Relaxed crystal structures

BaFe2GeSe6 (P4/mbm), relaxed in r2SCAN:
{"group": "P4/mbm", "cell": {"a": 7.925, "c": 9.568}, "sites": [["Ba", "2a", 0, 0, 0], ["Fe", "4f", 0, 0.5, 0.3581], ["Ge", "2d", 0, 0.5, 0], ["Se", "4h", 0.1654, 0.6654, 0.5], ["Se", "8k", 0.344, 0.844, 0.178]]}

BaFe2GeSe6 (P4/ncc), relaxed in r2SCAN:
{"group": "P4/ncc", "origin": 2, "cell": {"a": 8.122, "c": 18.021}, "sites": [["Ba", "4c", 0.25, 0.25, 0.1599], ["Ge", "4b", 0.75, 0.25, 0], ["Fe", "8e", 0.75, 0.25, 0.171], ["Se", "8f", 0.9144, 0.0856, 0.25], ["Se", "16g", 0.9048, 0.4136, 0.0837]]}

BaFe2GeSe6 (P1), relaxed in r2SCAN:
{"group": "P1", "cell": {"a": 6.552, "b": 6.554, "c": 6.521, "alpha": 101.15, "beta": 99.88, "gamma": 99.04}, "sites": [["Ba", "1a", 0, 0, 0], ["Ge", "1a", 0.175, 0.4401, 0.6042], ["Fe", "1a", 0.6008, 0.1594, 0.4574], ["Fe", "1a", 0.4639, 0.5789, 0.185], ["Se", "1a", 0.406, 0.7177, 0.8697], ["Se", "1a", 0.8607, 0.4098, 0.7394], ["Se", "1a", 0.7225, 0.8421, 0.4269], ["Se", "1a", 0.5585, 0.2476, 0.1241], ["Se", "1a", 0.1183, 0.5309, 0.2696], ["Se", "1a", 0.2612, 0.1004, 0.5525]]}

BaFe2GeSe6 (C2/c), relaxed in r2SCAN:
{"group": "C2/c", "cell": {"a": 9.168, "b": 9.112, "c": 14.16, "beta": 95.25}, "sites": [["Ba", "4c", 0.25, 0.25, 0], ["Fe", "8f", 0.2197, 0.1834, 0.403], ["Ge", "4e", 0, 0.8684, 0.25], ["Se", "8f", 0.0184, 0.0062, 0.3913], ["Se", "8f", 0.1102, 0.3869, 0.4716], ["Se", "8f", 0.2145, 0.2757, 0.7551]]}

BaFe2GeSe6 (P4212), relaxed in r2SCAN:
{"group": "P42_12", "cell": {"a": 8.17, "c": 35.827}, "sites": [["Ba", "2c", 0, 0.5, 0.0414], ["Ba", "2c", 0, 0.5, 0.8758], ["Ba", "2c", 0, 0.5, 0.2074], ["Ba", "2c", 0, 0.5, 0.7076], ["Fe", "4d", 0, 0, 0.0408], ["Fe", "4d", 0, 0, 0.1224], ["Fe", "4d", 0, 0, 0.204], ["Fe", "4d", 0, 0, 0.2846], ["Ge", "4d", 0, 0, 0.3704], ["Ge", "4d", 0, 0, 0.4567], ["Se", "4e", 0.1612, 0.1612, 0], ["Se", "8g", 0.163, 0.8406, 0.0816], ["Se", "8g", 0.1574, 0.1648, 0.1632], ["Se", "8g", 0.1678, 0.8433, 0.2447], ["Se", "8g", 0.1535, 0.1642, 0.3286], ["Se", "8g", 0.1553, 0.8438, 0.4136], ["Se", "4f", 0.1553, 0.1553, 0.5]]}

BaFe2GeSe6 (P-1), relaxed in r2SCAN:
{"group": "P-1", "cell": {"a": 6.442, "b": 6.46, "c": 55.397, "alpha": 92.86, "beta": 86.7, "gamma": 78.77}, "sites": [["Ba", "2i", 0.6864, 0.7409, 0.0546], ["Ba", "2i", 0.9742, 0.1263, 0.1413], ["Ba", "2i", 0.2642, 0.5124, 0.2279], ["Ba", "2i", 0.5569, 0.9323, 0.3172], ["Fe", "2i", 0.0719, 0.0905, 0.021], ["Fe", "2i", 0.2112, 0.2727, 0.0636], ["Fe", "2i", 0.3518, 0.4653, 0.106], ["Fe", "2i", 0.4941, 0.655, 0.1486], ["Fe", "2i", 0.6364, 0.8447, 0.1914], ["Fe", "2i", 0.78, 0.0326, 0.2345], ["Fe", "2i", 0.9174, 0.2356, 0.2765], ["Fe", "2i", 0.0586, 0.426, 0.3185], ["Ge", "2i", 0.2003, 0.6175, 0.3674], ["Ge", "2i", 0.6634, 0.8066, 0.4056], ["Ge", "2i", 0.6453, 0.3252, 0.4417], ["Ge", "2i", 0.1205, 0.3648, 0.4778], ["Se", "2i", 0.9158, 0.2686, 0.9887], ["Se", "2i", 0.41, 0.1564, 0.0272], ["Se", "2i", 0.8684, 0.2085, 0.0579], ["Se", "2i", 0.2028, 0.6365, 0.0727], ["Se", "2i", 0.3629, 0.1015, 0.0971], ["Se", "2i", 0.6939, 0.5311, 0.112], ["Se", "2i", 0.1505, 0.5935, 0.1428], ["Se", "2i", 0.4913, 0.0173, 0.158], ["Se", "2i", 0.6406, 0.4826, 0.1823], ["Se", "2i", 0.9802, 0.9041, 0.198], ["Se", "2i", 0.4352, 0.9776, 0.2281], ["Se", "2i", 0.7833, 0.3959, 0.2421], ["Se", "2i", 0.9178, 0.8713, 0.2696], ["Se", "2i", 0.2639, 0.288, 0.2831], ["Se", "2i", 0.709, 0.3928, 0.312], ["Se", "2i", 0.0798, 0.7899, 0.3323], ["Se", "2i", 0.1828, 0.2673, 0.3553], ["Se", "2i", 0.5736, 0.6466, 0.369], ["Se", "2i", 0.04, 0.7316, 0.4068], ["Se", "2i", 0.5201, 0.6968, 0.4421], ["Se", "2i", 0.538, 0.1772, 0.4054], ["Se", "2i", 0.4907, 0.2293, 0.4782], ["Se", "2i", 0.0177, 0.2086, 0.442], ["Se", "2i", 0.0123, 0.7378, 0.4846]]}

BaFe2GeSe6 (I222), relaxed in r2SCAN:
{"group": "I222", "cell": {"a": 24.741, "b": 7.945, "c": 5.992}, "sites": [["Ba", "4e", 0.3287, 0, 0], ["Ge", "2d", 0, 0.5, 0], ["Ge", "2b", 0.5, 0, 0], ["Fe", "4e", 0.1621, 0, 0], ["Fe", "4f", 0.1641, 0, 0.5], ["Se", "8k", 0.0511, 0.6684, 0.2504], ["Se", "8k", 0.3883, 0.6677, 0.246], ["Se", "8k", 0.2826, 0.3392, 0.2538]]}

BaFe2GeSe6 (P21212), relaxed in r2SCAN:
{"group": "P2_12_12", "cell": {"a": 8.025, "b": 6.001, "c": 24.679}, "sites": [["Ba", "2a", 0, 0, 0.0842], ["Ba", "2a", 0, 0, 0.7545], ["Fe", "2a", 0, 0, 0.918], ["Fe", "2b", 0, 0.5, 0.9178], ["Fe", "2a", 0, 0, 0.253], ["Fe", "2b", 0, 0.5, 0.2513], ["Ge", "2a", 0, 0, 0.5834], ["Ge", "2b", 0, 0.5, 0.5861], ["Se", "4c", 0.6618, 0.2507, 0.1354], ["Se", "4c", 0.3382, 0.2498, 0.0291], ["Se", "4c", 0.1667, 0.7464, 0.3037], ["Se", "4c", 0.8401, 0.7531, 0.1979], ["Se", "4c", 0.6591, 0.2464, 0.4675], ["Se", "4c", 0.3315, 0.2537, 0.3644]]}

BaFe2GeSe6 (P1), relaxed in r2SCAN+rVV10:
{"group": "P1", "cell": {"a": 6.477, "b": 6.467, "c": 6.467, "alpha": 100.71, "beta": 100.05, "gamma": 99.08}, "sites": [["Ba", "1a", 0, 0, 0], ["Ge", "1a", 0.1787, 0.4484, 0.6027], ["Fe", "1a", 0.6041, 0.1653, 0.4569], ["Fe", "1a", 0.4684, 0.5856, 0.1835], ["Se", "1a", 0.4147, 0.7285, 0.867], ["Se", "1a", 0.8625, 0.4196, 0.7406], ["Se", "1a", 0.7286, 0.8459, 0.432], ["Se", "1a", 0.5613, 0.2504, 0.119], ["Se", "1a", 0.118, 0.5382, 0.264], ["Se", "1a", 0.2622, 0.1035, 0.5525]]}

BaFe2GeSe6 (P4212), relaxed in r2SCAN+rVV10:
{"group": "P42_12", "cell": {"a": 8.047, "c": 35.634}, "sites": [["Ba", "2c", 0, 0.5, 0.042], ["Ba", "2c", 0, 0.5, 0.8741], ["Ba", "2c", 0, 0.5, 0.2097], ["Ba", "2c", 0, 0.5, 0.7052], ["Fe", "4d", 0, 0, 0.0408], ["Fe", "4d", 0, 0, 0.1224], ["Fe", "4d", 0, 0, 0.204], ["Fe", "4d", 0, 0, 0.2847], ["Ge", "4d", 0, 0, 0.3704], ["Ge", "4d", 0, 0, 0.4568], ["Se", "4e", 0.1634, 0.1634, 0], ["Se", "8g", 0.1671, 0.8403, 0.0817], ["Se", "8g", 0.1562, 0.1703, 0.1633], ["Se", "8g", 0.1741, 0.8454, 0.2448], ["Se", "8g", 0.1506, 0.1723, 0.3287], ["Se", "8g", 0.1612, 0.844, 0.4136], ["Se", "4f", 0.1582, 0.1582, 0.5]]}

BaFe2GeSe6 (P32), relaxed in r2SCAN:
{"group": "P3_2", "cell": {"a": 10.028, "c": 9.114}, "sites": [["Ba", "3a", 0.3644, 0.3549, 0], ["Ge", "3a", 0.1043, 0.145, 0.3915], ["Fe", "3a", 0.5277, 0.2919, 0.4108], ["Fe", "3a", 0.3853, 0.5683, 0.4101], ["Se", "3a", 0.0673, 0.1381, 0.6517], ["Se", "3a", 0.52, 0.2791, 0.6682], ["Se", "3a", 0.3842, 0.5771, 0.6669], ["Se", "3a", 0.5787, 0.5284, 0.3116], ["Se", "3a", 0.1464, 0.3793, 0.2933], ["Se", "3a", 0.2915, 0.0935, 0.3]]}

BaGa2GeSe6 (P32), no spin, relaxed in r2SCAN:
{"group": "P3_2", "cell": {"a": 10.158, "c": 9.181}, "sites": [["Ba", "3a", 0.3626, 0.3578, 0], ["Ge", "3a", 0.106, 0.1435, 0.3961], ["Ga", "3a", 0.5266, 0.2935, 0.4098], ["Ga", "3a", 0.3848, 0.5664, 0.4173], ["Se", "3a", 0.067, 0.1335, 0.6541], ["Se", "3a", 0.5208, 0.2713, 0.6697], ["Se", "3a", 0.3955, 0.5909, 0.6774], ["Se", "3a", 0.577, 0.53, 0.3073], ["Se", "3a", 0.1469, 0.3759, 0.3027], ["Se", "3a", 0.2898, 0.0928, 0.302]]}

BaGa2GeSe6 (P4212), no spin, relaxed in r2SCAN:
{"group": "P42_12", "cell": {"a": 8.076, "c": 37.44}, "sites": [["Ba", "2c", 0, 0.5, 0.042], ["Ba", "2c", 0, 0.5, 0.8741], ["Ba", "2c", 0, 0.5, 0.2103], ["Ba", "2c", 0, 0.5, 0.705], ["Ga", "4d", 0, 0, 0.0419], ["Ga", "4d", 0, 0, 0.1256], ["Ga", "4d", 0, 0, 0.2093], ["Ga", "4d", 0, 0, 0.2926], ["Ge", "4d", 0, 0, 0.3759], ["Ge", "4d", 0, 0, 0.4586], ["Se", "4e", 0.1617, 0.1617, 0], ["Se", "8g", 0.162, 0.8385, 0.0838], ["Se", "8g", 0.1611, 0.1624, 0.1675], ["Se", "8g", 0.1634, 0.8388, 0.2512], ["Se", "8g", 0.1563, 0.1628, 0.3352], ["Se", "8g", 0.1548, 0.8406, 0.4172], ["Se", "4f", 0.157, 0.157, 0.5]]}

BaFe2GeSe6 (P-1), relaxed in r2SCAN:
{"group": "P-1", "cell": {"a": 6.678, "b": 6.991, "c": 25.253, "alpha": 85.1, "beta": 95.67, "gamma": 110.09}, "sites": [["Ba", "2i", 0.1928, 0.3361, 0.0513], ["Ba", "2i", 0.31, 0.7505, 0.789], ["Fe", "2i", 0.1371, 0.5054, 0.6294], ["Fe", "2i", 0.1569, 0.52, 0.463], ["Fe", "2i", 0.3097, 0.5729, 0.3338], ["Fe", "2i", 0.4093, 0.4887, 0.5463], ["Ge", "2i", 0.1493, 0.2674, 0.8978], ["Ge", "2i", 0.3544, 0.6591, 0.1824], ["Se", "2i", -0.0074, 0.2886, 0.3235], ["Se", "2i", 0.2015, 0.71, 0.5435], ["Se", "2i", 0.2543, 0.2344, 0.8102], ["Se", "2i", 0.2586, 0.0594, 0.9603], ["Se", "2i", 0.1968, 0.7677, 0.3906], ["Se", "2i", 0.28, 0.6041, 0.9233], ["Se", "2i", 0.3226, 0.2654, 0.6276], ["Se", "2i", 0.2059, 0.3087, 0.181], ["Se", "2i", 0.2405, 0.8304, 0.1025], ["Se", "2i", 0.2868, 0.2445, 0.4777], ["Se", "2i", 0.3012, 0.8162, 0.2549], ["Se", "2i", 0.4888, 0.6506, 0.6751]]}
